Relaxed surfaces of PCoIr (F-43m)

Miller indices refer to the conventional cell with roughly a = 5.5 Å. A slab's termination, or an adsorbate's site, needn't be the most stable one. Unless it was free, the lattice is the bulk crystal's, which may come from another functional.

A (210) slab (16 Co, 16 Ir and 16 P atoms), relaxed in r2SCAN:
48
Lattice="5.3496 0 0 0 11.9621 0 0 0 23.8897" pbc="T T F"
P 0.076 3.469 7.832
Ir 0.436 5.718 7.946
P 2.779 9.552 7.864
Co 3.071 11.709 8.118
Ir 1.395 1.657 8.411
Ir 4.083 7.696 8.401
Co 4.06 1.902 8.452
Co 1.422 7.956 8.464
P 5.176 0.013 8.83
P 2.551 6.014 8.784
Ir 3.947 4.292 9.487
Ir 1.303 10.307 9.511
Co 1.279 4.105 9.63
Co 4.008 10.123 9.612
P 2.644 2.445 10.159
P 5.347 8.423 10.161
Ir 3.889 0.556 10.701
Ir 1.25 6.524 10.688
Co 1.217 0.605 10.782
Co 3.916 6.577 10.774
P 5.23 4.779 11.394
P 2.564 10.755 11.404
Co 3.937 2.992 11.943
Co 1.263 8.97 11.946
Ir 3.949 8.967 11.935
Ir 1.274 2.995 11.955
P 5.238 1.207 12.486
P 2.555 7.184 12.495
Co 1.241 5.385 13.116
Co 3.892 11.357 13.107
Ir 3.925 5.438 13.202
Ir 1.214 11.406 13.189
P 2.673 3.539 13.729
P 5.318 9.517 13.73
Co 1.334 1.839 14.277
Co 3.954 7.857 14.259
Ir 3.978 1.655 14.379
Ir 1.272 7.67 14.403
P 5.226 5.948 15.106
P 2.501 11.95 15.06
Co 4.097 4.006 15.426
Co 1.385 10.06 15.437
Ir 1.408 4.266 15.489
Ir 4.07 10.305 15.479
Co 0.396 0.253 15.772
Ir 3.111 6.244 15.944
P 0.104 2.41 16.026
P 2.751 8.494 16.058

A (210) slab with H2O added as an adsorbate (32 Co, 2 H, 32 Ir, 1 O and 32 P atoms), relaxed in r2SCAN with the first 52 atoms held:
99
Lattice="10.6992 0 0 0 11.9621 0 0 0 23.8897" pbc="T T F"
P 0.076 3.469 6.582
P 5.426 3.469 6.582
P 2.779 9.552 6.614
P 8.129 9.552 6.614
Ir 0.436 5.718 6.696
Ir 5.785 5.718 6.696
Co 3.071 11.709 6.868
Co 8.42 11.709 6.868
Ir 1.395 1.657 7.161
Ir 6.744 1.657 7.161
Co 4.06 1.902 7.202
Co 9.41 1.902 7.202
Ir 4.083 7.696 7.151
Ir 9.433 7.696 7.151
Co 1.422 7.956 7.214
Co 6.772 7.956 7.214
P 2.551 6.014 7.534
P 7.9 6.014 7.534
P 5.176 0.013 7.58
P 10.526 0.013 7.58
Ir 3.947 4.292 8.237
Ir 9.296 4.292 8.237
Ir 1.303 10.307 8.261
Ir 6.653 10.307 8.261
Co 1.279 4.105 8.38
Co 6.629 4.105 8.38
Co 4.008 10.123 8.362
Co 9.358 10.123 8.362
P 2.644 2.445 8.909
P 7.993 2.445 8.909
P 5.347 8.423 8.911
P 10.697 8.423 8.911
Ir 1.25 6.524 9.438
Ir 6.6 6.524 9.438
Co 1.217 0.605 9.532
Ir 3.889 0.556 9.451
Co 6.567 0.605 9.532
Ir 9.238 0.556 9.451
Co 3.916 6.577 9.524
Co 9.265 6.577 9.524
P 5.23 4.779 10.144
P 10.579 4.779 10.144
P 2.564 10.755 10.154
P 7.913 10.755 10.154
Ir 1.274 2.995 10.705
Co 3.937 2.992 10.693
Ir 6.624 2.995 10.705
Co 9.287 2.992 10.693
Co 1.263 8.97 10.696
Ir 3.949 8.967 10.685
Co 6.612 8.97 10.696
Ir 9.299 8.967 10.685
P 5.241 1.209 11.233
P 10.588 1.209 11.244
P 2.555 7.184 11.243
P 7.904 7.185 11.244
Co 1.241 5.388 11.859
Co 6.59 5.387 11.864
Ir 9.272 5.439 11.948
Ir 1.217 11.408 11.932
Co 3.895 11.361 11.853
Ir 6.563 11.406 11.936
Co 9.244 11.363 11.855
Ir 3.926 5.441 11.953
P 2.671 3.539 12.477
P 8.028 3.526 12.48
P 5.319 9.515 12.481
P 10.667 9.524 12.48
Co 6.688 1.838 13.03
Co 3.953 7.86 13.009
Co 9.301 7.86 13.008
Ir 9.339 1.646 13.148
Ir 3.981 1.664 13.122
Co 1.333 1.824 13.055
Ir 1.268 7.67 13.144
Ir 6.62 7.671 13.15
P 7.846 11.948 13.81
P 2.499 11.957 13.796
P 5.224 5.951 13.859
P 10.559 5.964 13.855
Co 4.095 4.011 14.176
Co 9.435 4.02 14.172
Ir 1.403 4.285 14.227
Ir 6.757 4.269 14.235
Co 1.365 10.064 14.176
Co 6.725 10.062 14.184
Ir 4.057 10.312 14.223
Ir 9.413 10.299 14.235
Co 5.735 0.254 14.517
Co 0.457 0.289 14.729
Ir 3.11 6.253 14.696
Ir 8.447 6.254 14.703
P 5.454 2.414 14.776
P 0.098 2.453 14.772
P 2.734 8.503 14.8
P 8.1 8.505 14.806
H 0.215 10.792 16.665
O 0.566 11.698 16.672
H 1.499 11.61 16.909

A (210) slab with NH3 added as an adsorbate (32 Co, 3 H, 32 Ir, 1 N and 32 P atoms), relaxed in r2SCAN with the first 52 atoms held:
100
Lattice="10.6992 0 0 0 11.9621 0 0 0 23.8897" pbc="T T F"
P 0.076 3.469 6.582
P 5.426 3.469 6.582
P 2.779 9.552 6.614
P 8.129 9.552 6.614
Ir 0.436 5.718 6.696
Ir 5.785 5.718 6.696
Co 3.071 11.709 6.868
Co 8.42 11.709 6.868
Ir 1.395 1.657 7.161
Ir 6.744 1.657 7.161
Co 4.06 1.902 7.202
Co 9.41 1.902 7.202
Ir 4.083 7.696 7.151
Ir 9.433 7.696 7.151
Co 1.422 7.956 7.214
Co 6.772 7.956 7.214
P 2.551 6.014 7.534
P 7.9 6.014 7.534
P 5.176 0.013 7.58
P 10.526 0.013 7.58
Ir 3.947 4.292 8.237
Ir 9.296 4.292 8.237
Ir 1.303 10.307 8.261
Ir 6.653 10.307 8.261
Co 1.279 4.105 8.38
Co 6.629 4.105 8.38
Co 4.008 10.123 8.362
Co 9.358 10.123 8.362
P 2.644 2.445 8.909
P 7.993 2.445 8.909
P 5.347 8.423 8.911
P 10.697 8.423 8.911
Ir 1.25 6.524 9.438
Ir 6.6 6.524 9.438
Co 1.217 0.605 9.532
Ir 3.889 0.556 9.451
Co 6.567 0.605 9.532
Ir 9.238 0.556 9.451
Co 3.916 6.577 9.524
Co 9.265 6.577 9.524
P 5.23 4.779 10.144
P 10.579 4.779 10.144
P 2.564 10.755 10.154
P 7.913 10.755 10.154
Ir 1.274 2.995 10.705
Co 3.937 2.992 10.693
Ir 6.624 2.995 10.705
Co 9.287 2.992 10.693
Co 1.263 8.97 10.696
Ir 3.949 8.967 10.685
Co 6.612 8.97 10.696
Ir 9.299 8.967 10.685
P 5.24 1.21 11.233
P 10.588 1.209 11.244
P 2.555 7.184 11.243
P 7.904 7.185 11.244
Co 1.241 5.389 11.859
Co 6.59 5.388 11.864
Ir 9.273 5.44 11.947
Ir 1.214 11.408 11.932
Co 3.892 11.362 11.853
Ir 6.56 11.406 11.934
Co 9.241 11.361 11.858
Ir 3.926 5.441 11.952
P 2.672 3.541 12.477
P 8.026 3.531 12.48
P 5.32 9.514 12.479
P 10.667 9.525 12.483
Co 6.687 1.84 13.03
Co 3.954 7.858 13.009
Co 9.301 7.863 13.009
Ir 9.335 1.65 13.142
Ir 3.982 1.665 13.123
Co 1.337 1.824 13.058
Ir 1.27 7.674 13.145
Ir 6.621 7.671 13.151
P 7.844 11.949 13.805
P 2.504 11.952 13.79
P 5.222 5.953 13.86
P 10.559 5.968 13.854
Co 4.095 4.012 14.178
Co 9.432 4.024 14.173
Ir 1.401 4.286 14.226
Ir 6.757 4.273 14.237
Co 1.368 10.066 14.185
Co 6.729 10.064 14.181
Ir 4.063 10.31 14.221
Ir 9.42 10.309 14.242
Co 5.737 0.255 14.516
Co 0.454 0.277 14.735
Ir 3.108 6.254 14.698
Ir 8.448 6.258 14.708
P 5.455 2.416 14.777
P 0.093 2.455 14.765
P 2.737 8.504 14.801
P 8.104 8.51 14.804
N 0.578 11.8 16.655
H 0.717 10.807 16.813
H 10.427 0.112 17.135
H 1.353 0.339 17.077

A (210) slab with NH3 added as an adsorbate (32 Co, 3 H, 32 Ir, 1 N and 32 P atoms), relaxed in r2SCAN with the first 52 atoms held:
100
Lattice="10.6992 0 0 0 11.9621 0 0 0 23.8897" pbc="T T F"
P 0.076 3.469 6.582
P 5.426 3.469 6.582
P 2.779 9.552 6.614
P 8.129 9.552 6.614
Ir 0.436 5.718 6.696
Ir 5.785 5.718 6.696
Co 3.071 11.709 6.868
Co 8.42 11.709 6.868
Ir 1.395 1.657 7.161
Ir 6.744 1.657 7.161
Co 4.06 1.902 7.202
Co 9.41 1.902 7.202
Ir 4.083 7.696 7.151
Ir 9.433 7.696 7.151
Co 1.422 7.956 7.214
Co 6.772 7.956 7.214
P 2.551 6.014 7.534
P 7.9 6.014 7.534
P 5.176 0.013 7.58
P 10.526 0.013 7.58
Ir 3.947 4.292 8.237
Ir 9.296 4.292 8.237
Ir 1.303 10.307 8.261
Ir 6.653 10.307 8.261
Co 1.279 4.105 8.38
Co 6.629 4.105 8.38
Co 4.008 10.123 8.362
Co 9.358 10.123 8.362
P 2.644 2.445 8.909
P 7.993 2.445 8.909
P 5.347 8.423 8.911
P 10.697 8.423 8.911
Ir 1.25 6.524 9.438
Ir 6.6 6.524 9.438
Co 1.217 0.605 9.532
Ir 3.889 0.556 9.451
Co 6.567 0.605 9.532
Ir 9.238 0.556 9.451
Co 3.916 6.577 9.524
Co 9.265 6.577 9.524
P 5.23 4.779 10.144
P 10.579 4.779 10.144
P 2.564 10.755 10.154
P 7.913 10.755 10.154
Ir 1.274 2.995 10.705
Co 3.937 2.992 10.693
Ir 6.624 2.995 10.705
Co 9.287 2.992 10.693
Co 1.263 8.97 10.696
Ir 3.949 8.967 10.685
Co 6.612 8.97 10.696
Ir 9.299 8.967 10.685
P 5.238 1.206 11.234
P 10.59 1.207 11.234
P 2.551 7.186 11.248
P 7.908 7.186 11.242
Co 3.897 11.358 11.847
Co 1.233 5.387 11.87
Co 6.584 5.388 11.864
Ir 9.267 5.435 11.943
Ir 1.216 11.405 11.938
Ir 6.57 11.409 11.939
Co 9.246 11.356 11.855
Ir 3.909 5.449 11.987
P 2.67 3.536 12.485
P 8.022 3.533 12.475
P 5.329 9.522 12.475
P 10.667 9.513 12.481
Co 1.325 1.836 13.022
Co 6.679 1.837 13.025
Co 3.962 7.861 13.025
Co 9.31 7.852 13.01
Ir 3.976 1.65 13.122
Ir 9.319 1.65 13.122
Ir 6.632 7.678 13.147
Ir 1.274 7.667 13.154
P 2.49 -0.001 13.814
P 5.262 5.941 13.835
P 10.574 5.933 13.842
P 7.848 11.949 13.82
Co 4.096 3.987 14.186
Co 9.438 4.002 14.172
Ir 1.394 4.236 14.243
Ir 6.762 4.256 14.237
Co 1.378 10.067 14.182
Co 6.737 10.059 14.19
Ir 4.066 10.317 14.21
Ir 9.417 10.304 14.23
Co 0.383 0.254 14.519
Co 5.746 0.254 14.525
Ir 3.162 6.227 14.739
Ir 8.46 6.24 14.693
P 0.092 2.404 14.776
P 5.448 2.405 14.781
P 2.748 8.516 14.776
P 8.105 8.491 14.812
N 2.865 5.796 16.83
H 2.935 4.796 16.988
H 1.949 6.101 17.139
H 3.57 6.267 17.386
